Relaxed structures from a DFT study of Al(CH3)3 adsorbed on Al/Ni-terminated NiAl(110) precovered with 8.5 CO per nm²

They can include metastable forms and reference structures, such as a clean host or a free molecule. Learned potentials proposed many of the starting structures, and made any amorphous part.

A slab (Al33C11H9Ni32O8), relaxed in rev-vdW-DF2 with the first 32 atoms held:
93
Lattice="9.9787 0 0 -3.3262 9.408 0 0 0 25" pbc="T T F"
Ni 0 0 6
Al 2.495 0 6
Ni 4.989 0 6
Al 7.484 0 6
Al -0.832 2.352 6
Ni 1.663 2.352 6
Al 4.158 2.352 6
Ni 6.652 2.352 6
Ni -1.663 4.704 6
Al 0.832 4.704 6
Ni 3.326 4.704 6
Al 5.821 4.704 6
Al -2.495 7.056 6
Ni 0 7.056 6
Al 2.495 7.056 6
Ni 4.989 7.056 6
Al 0.832 1.176 8.037
Ni 3.326 1.176 8.037
Al 5.821 1.176 8.037
Ni 8.316 1.176 8.037
Ni 0 3.528 8.037
Al 2.495 3.528 8.037
Ni 4.989 3.528 8.037
Al 7.484 3.528 8.037
Al -0.832 5.88 8.037
Ni 1.663 5.88 8.037
Al 4.158 5.88 8.037
Ni 6.653 5.88 8.037
Ni -1.663 8.232 8.037
Al 0.832 8.232 8.037
Ni 3.326 8.232 8.037
Al 5.821 8.232 8.037
Ni 4.99 -0.001 10.018
Ni -1.662 4.703 10.039
Ni 3.328 4.705 10.031
Ni 6.652 9.406 10.028
Al 2.494 0.003 10.082
Ni 6.645 2.344 10.085
Al 9.142 2.349 10.081
Ni 1.658 2.354 10.084
Al 4.153 2.352 10.082
Al 0.832 4.709 10.081
Al 5.821 4.702 10.081
Al -2.492 7.056 10.082
Ni 0.006 7.066 10.084
Al 2.499 7.058 10.088
Ni 4.993 7.055 10.086
Al 4.157 9.405 10.088
Al 5.789 1.135 12.063
Al 0.794 1.15 12.058
Al 2.505 3.569 12.057
Al 7.496 3.553 12.053
Al 4.142 5.845 12.062
Al -0.848 5.859 12.053
Al 0.862 8.273 12.063
Al 5.85 8.261 12.063
Ni 3.27 1.215 12.214
Ni 8.266 1.2 12.221
Ni 0.021 3.512 12.203
Ni 5.021 3.494 12.207
Ni 1.628 5.916 12.22
Ni 6.623 5.903 12.212
Ni -1.617 8.211 12.208
Ni 3.378 8.197 12.227
C 3.006 1.402 13.94
C 8.1 1.308 13.984
C 0.117 3.44 13.971
C 5.199 3.355 13.964
C 1.484 6.023 13.984
C 6.505 5.988 13.979
C -1.411 8.082 13.964
C 3.577 8.056 13.986
O 7.987 1.378 15.13
O 2.813 1.538 15.08
O 5.324 3.254 15.107
O 0.179 3.393 15.122
O 6.428 6.045 15.129
O 1.389 6.098 15.131
O -1.262 7.992 15.105
O 3.715 7.959 15.126
H 5.364 0.858 16.818
H 1.032 8.79 16.79
H 0.397 0.999 16.919
H 2.26 3.933 17.105
C 4.532 0.334 17.318
Al 2.9 1.441 17.425
H 4.007 3.812 17.433
H -2.186 8.915 17.541
C 1.129 0.602 17.644
C 3.023 3.39 17.688
H 4.897 0.066 18.324
H 0.716 0.832 18.641
H 2.831 3.642 18.745

A slab (Al33C11H9Ni32O8), relaxed in rev-vdW-DF2 with the first 32 atoms held:
93
Lattice="9.9787 0 0 -3.3262 9.408 0 0 0 25" pbc="T T F"
Ni 0 0 6
Al 2.495 0 6
Ni 4.989 0 6
Al 7.484 0 6
Al -0.832 2.352 6
Ni 1.663 2.352 6
Al 4.158 2.352 6
Ni 6.652 2.352 6
Ni -1.663 4.704 6
Al 0.832 4.704 6
Ni 3.326 4.704 6
Al 5.821 4.704 6
Al -2.495 7.056 6
Ni 0 7.056 6
Al 2.495 7.056 6
Ni 4.989 7.056 6
Al 0.832 1.176 8.037
Ni 3.326 1.176 8.037
Al 5.821 1.176 8.037
Ni 8.316 1.176 8.037
Ni 0 3.528 8.037
Al 2.495 3.528 8.037
Ni 4.989 3.528 8.037
Al 7.484 3.528 8.037
Al -0.832 5.88 8.037
Ni 1.663 5.88 8.037
Al 4.158 5.88 8.037
Ni 6.653 5.88 8.037
Ni -1.663 8.232 8.037
Al 0.832 8.232 8.037
Ni 3.326 8.232 8.037
Al 5.821 8.232 8.037
Ni 1.662 2.351 10.03
Ni 6.651 2.353 10.04
Ni -0.001 7.056 10.018
Ni 4.99 7.057 10.031
Al 7.482 -0.001 10.081
Ni 9.976 0.002 10.086
Al 4.158 2.346 10.081
Al -0.832 2.354 10.081
Ni -1.655 4.713 10.084
Al 0.836 4.704 10.082
Ni 3.331 4.7 10.084
Al 5.826 4.706 10.081
Al -2.494 7.06 10.088
Al 2.496 7.051 10.082
Al -0.835 9.406 10.088
Ni 1.658 9.398 10.084
Al 0.849 1.212 12.063
Al 5.84 1.195 12.053
Al 2.485 3.484 12.058
Al 7.472 3.504 12.053
Al -0.801 5.922 12.063
Al 4.195 5.903 12.057
Al 0.803 8.188 12.063
Al 5.793 8.205 12.062
Ni 3.365 1.137 12.221
Ni 8.347 1.154 12.211
Ni 4.969 3.542 12.203
Ni -0.033 3.563 12.207
Ni 1.72 5.839 12.215
Ni 6.7 5.858 12.22
Ni -1.713 8.268 12.227
Ni 3.284 8.251 12.207
C 1.986 5.651 13.941
C 3.518 1.02 13.984
C 8.465 1.071 13.979
C 4.875 3.607 13.97
C -0.218 3.71 13.964
C 6.856 5.755 13.984
C -1.912 8.409 13.985
C 3.089 8.372 13.964
O 3.621 0.938 15.13
O 8.542 1.017 15.128
O 4.816 3.648 15.122
O -0.349 3.816 15.105
O 2.178 5.514 15.081
O 6.962 5.688 15.13
O -2.05 8.506 15.126
O 2.949 8.457 15.107
H -0.365 6.217 16.82
H 0.673 7.672 16.823
H 2.59 3.069 16.973
H 4.622 5.88 17.02
C 0.475 6.714 17.333
Al 2.081 5.569 17.427
H 0.895 3.237 17.489
H 3.904 7.446 17.473
C 1.914 3.617 17.651
C 3.87 6.364 17.666
H 0.112 6.972 18.342
H 2.211 3.323 18.672
H 4.22 6.209 18.701

A slab (Al33C11H9Ni32O8), relaxed in rev-vdW-DF2 with the first 32 atoms held:
93
Lattice="9.9787 0 0 -3.3262 9.408 0 0 0 25" pbc="T T F"
Ni 0 0 6
Al 2.495 0 6
Ni 4.989 0 6
Al 7.484 0 6
Al -0.832 2.352 6
Ni 1.663 2.352 6
Al 4.158 2.352 6
Ni 6.652 2.352 6
Ni -1.663 4.704 6
Al 0.832 4.704 6
Ni 3.326 4.704 6
Al 5.821 4.704 6
Al -2.495 7.056 6
Ni 0 7.056 6
Al 2.495 7.056 6
Ni 4.989 7.056 6
Al 0.832 1.176 8.037
Ni 3.326 1.176 8.037
Al 5.821 1.176 8.037
Ni 8.316 1.176 8.037
Ni 0 3.528 8.037
Al 2.495 3.528 8.037
Ni 4.989 3.528 8.037
Al 7.484 3.528 8.037
Al -0.832 5.88 8.037
Ni 1.663 5.88 8.037
Al 4.158 5.88 8.037
Ni 6.653 5.88 8.037
Ni -1.663 8.232 8.037
Al 0.832 8.232 8.037
Ni 3.326 8.232 8.037
Al 5.821 8.232 8.037
Al 2.482 0.005 10.037
Ni 6.654 2.346 10.044
Al 5.828 4.718 10.036
Ni 0.019 7.049 10.006
Al -2.493 7.06 10.049
Al -0.811 2.338 10.051
Al 4.156 2.333 10.06
Ni -1.623 4.716 10.069
Al 0.862 4.695 10.067
Ni 3.328 4.66 10.145
Al 2.538 7.031 10.054
Ni 1.652 9.37 10.071
Al 4.167 9.398 10.055
Ni 6.624 9.404 10.112
Ni 1.666 2.34 10.181
Ni 5.053 7.117 10.2
Al 5.832 1.158 11.981
Al 7.524 3.503 11.971
Al -0.774 5.937 12.043
Ni -1.666 8.227 12.006
Al 0.8 8.156 12.033
Ni 3.368 1.048 12.147
Ni 8.32 1.156 12.127
Ni -0.004 3.546 12.132
Ni 5.073 3.508 12.128
Ni 6.758 5.846 12.101
Al 4.218 5.866 12.069
Ni 3.334 8.242 12.119
Al 0.829 1.108 12.159
Al 2.53 3.471 12.2
Ni 1.733 5.87 12.163
Al 5.875 8.184 12.618
C 8.058 1.454 13.848
C 7.003 5.518 13.817
C 3.028 8.507 13.839
C 3.741 0.909 13.869
C 5.299 3.314 13.873
C -0.22 3.821 13.864
C 1.777 6.003 13.927
C 2.573 3.423 14.218
Al -2.061 8.607 14.502
H 5.064 7.092 14.686
C 5.761 7.943 14.749
O 7.13 5.307 14.948
O 3.978 0.815 14.998
O 7.875 1.643 14.975
O 5.452 3.198 15.013
O -0.353 4.001 15.001
O 2.856 8.666 14.972
H 0.543 1.781 15.075
O 1.827 6.103 15.077
H 5.241 8.775 15.225
H -0.711 6.441 15.348
O 2.626 3.432 15.36
C 0.915 0.863 15.532
H 6.469 7.548 15.507
C -0.916 7.472 15.644
H 0.045 7.977 15.817
H 1.832 1.108 16.082
H 0.156 0.569 16.276
H -1.425 7.427 16.625

A slab (Al33C11H9Ni32O8), relaxed in rev-vdW-DF2 with the first 32 atoms held:
93
Lattice="9.9787 0 0 -3.3262 9.408 0 0 0 25" pbc="T T F"
Ni 0 0 6
Al 2.495 0 6
Ni 4.989 0 6
Al 7.484 0 6
Al -0.832 2.352 6
Ni 1.663 2.352 6
Al 4.158 2.352 6
Ni 6.652 2.352 6
Ni -1.663 4.704 6
Al 0.832 4.704 6
Ni 3.326 4.704 6
Al 5.821 4.704 6
Al -2.495 7.056 6
Ni 0 7.056 6
Al 2.495 7.056 6
Ni 4.989 7.056 6
Al 0.832 1.176 8.037
Ni 3.326 1.176 8.037
Al 5.821 1.176 8.037
Ni 8.316 1.176 8.037
Ni 0 3.528 8.037
Al 2.495 3.528 8.037
Ni 4.989 3.528 8.037
Al 7.484 3.528 8.037
Al -0.832 5.88 8.037
Ni 1.663 5.88 8.037
Al 4.158 5.88 8.037
Ni 6.653 5.88 8.037
Ni -1.663 8.232 8.037
Al 0.832 8.232 8.037
Ni 3.326 8.232 8.037
Al 5.821 8.232 8.037
Ni 4.99 -0.001 10.018
Ni -1.662 4.703 10.039
Ni 3.328 4.705 10.03
Ni -3.326 9.406 10.03
Al 2.494 0.004 10.082
Ni 6.646 2.343 10.084
Al 9.143 2.35 10.081
Ni 1.659 2.355 10.084
Al 4.154 2.352 10.082
Al 0.832 4.709 10.081
Al 5.822 4.701 10.081
Al -2.492 7.056 10.081
Ni 0.006 7.066 10.085
Al 2.499 7.058 10.088
Ni 4.992 7.054 10.086
Al 4.158 9.404 10.088
Al 5.792 1.134 12.063
Al 0.796 1.151 12.057
Al 2.506 3.571 12.057
Al 7.498 3.551 12.053
Al 4.142 5.843 12.062
Al -0.849 5.859 12.053
Al 0.861 8.274 12.063
Al 5.85 8.259 12.062
Ni 3.271 1.215 12.213
Ni 8.269 1.198 12.22
Ni 0.023 3.513 12.204
Ni 5.024 3.493 12.207
Ni 1.626 5.917 12.22
Ni 6.622 5.901 12.211
Ni -1.619 8.212 12.207
Ni 3.378 8.195 12.227
C 3.008 1.403 13.939
C 8.115 1.3 13.984
C 5.209 3.347 13.963
C 0.121 3.444 13.971
C 1.475 6.032 13.984
C 6.504 5.985 13.979
C -1.423 8.09 13.964
C 3.579 8.053 13.985
O 8.009 1.367 15.131
O 2.817 1.539 15.079
O 5.341 3.242 15.105
O 0.184 3.4 15.123
O 6.427 6.04 15.128
O 1.375 6.112 15.13
O -1.282 8.004 15.106
O 3.719 7.954 15.125
H 5.378 0.832 16.782
H 1.017 8.784 16.789
H 0.399 1.147 17.026
H 2.444 3.975 16.963
C 4.546 0.331 17.303
Al 2.939 1.473 17.422
H 4.128 3.803 17.512
H -2.202 8.998 17.496
C 1.155 0.675 17.677
C 3.105 3.425 17.654
H 4.922 0.068 18.306
H 0.806 0.84 18.71
H 2.789 3.719 18.669

A slab (Al33C11H9Ni32O8), relaxed in rev-vdW-DF2 with the first 32 atoms held:
93
Lattice="9.9787 0 0 -3.3262 9.408 0 0 0 25" pbc="T T F"
Ni 0 0 6
Al 2.495 0 6
Ni 4.989 0 6
Al 7.484 0 6
Al -0.832 2.352 6
Ni 1.663 2.352 6
Al 4.158 2.352 6
Ni 6.652 2.352 6
Ni -1.663 4.704 6
Al 0.832 4.704 6
Ni 3.326 4.704 6
Al 5.821 4.704 6
Al -2.495 7.056 6
Ni 0 7.056 6
Al 2.495 7.056 6
Ni 4.989 7.056 6
Al 0.832 1.176 8.037
Ni 3.326 1.176 8.037
Al 5.821 1.176 8.037
Ni 8.316 1.176 8.037
Ni 0 3.528 8.037
Al 2.495 3.528 8.037
Ni 4.989 3.528 8.037
Al 7.484 3.528 8.037
Al -0.832 5.88 8.037
Ni 1.663 5.88 8.037
Al 4.158 5.88 8.037
Ni 6.653 5.88 8.037
Ni -1.663 8.232 8.037
Al 0.832 8.232 8.037
Ni 3.326 8.232 8.037
Al 5.821 8.232 8.037
Al 2.504 0.018 10.037
Al -0.814 2.348 10.046
Al 4.155 2.326 10.048
Ni 6.661 2.341 10.047
Ni 0.028 7.048 10.016
Al -2.495 7.072 10.049
Ni 1.65 2.336 10.079
Ni -1.65 4.728 10.059
Al 0.853 4.684 10.055
Ni 3.349 4.693 10.148
Al 5.819 4.718 10.058
Al 2.546 7.024 10.068
Ni 1.675 9.353 10.063
Al 4.179 9.38 10.054
Ni 6.63 9.402 10.132
Ni 5.057 7.101 10.342
Al 5.854 1.123 11.975
Al 7.518 3.517 11.972
Al -0.792 5.935 12.03
Al 0.815 8.164 12.041
Ni -1.621 8.26 11.987
Ni 8.333 1.166 12.097
Ni 5.05 3.419 12.123
Al 2.518 3.452 12.09
Ni 1.664 5.821 12.137
Ni 6.767 5.873 12.112
Ni 3.33 8.219 12.14
Ni 3.398 1.081 12.187
Al 0.87 1.155 12.153
Ni 0.009 3.525 12.154
Al 4.196 5.824 12.209
Al 5.933 8.244 12.604
C 7.972 1.39 13.807
C 7.002 5.571 13.832
C 3.776 0.957 13.909
C 5.368 3.227 13.853
C -0.294 3.681 13.889
C 1.465 5.87 13.893
C 3.013 8.344 13.873
C 4.107 5.565 14.21
Al -1.975 8.781 14.463
H 5.171 7.367 14.715
C 5.921 8.157 14.767
O 7.746 1.526 14.936
H 1.544 2.081 14.866
O 4.04 0.88 15.033
O 5.538 3.105 14.99
O -0.498 3.801 15.019
O 7.135 5.378 14.967
O 1.351 5.866 15.042
O 2.821 8.412 15.013
C 1.128 1.176 15.323
O 4.038 5.4 15.344
H 5.448 9.008 15.258
H 6.599 7.69 15.509
H 0.099 1.394 15.629
H -0.914 6.597 15.598
C -0.917 7.683 15.721
H 0.124 8.021 15.8
H 1.716 1.013 16.244
H -1.386 7.895 16.701
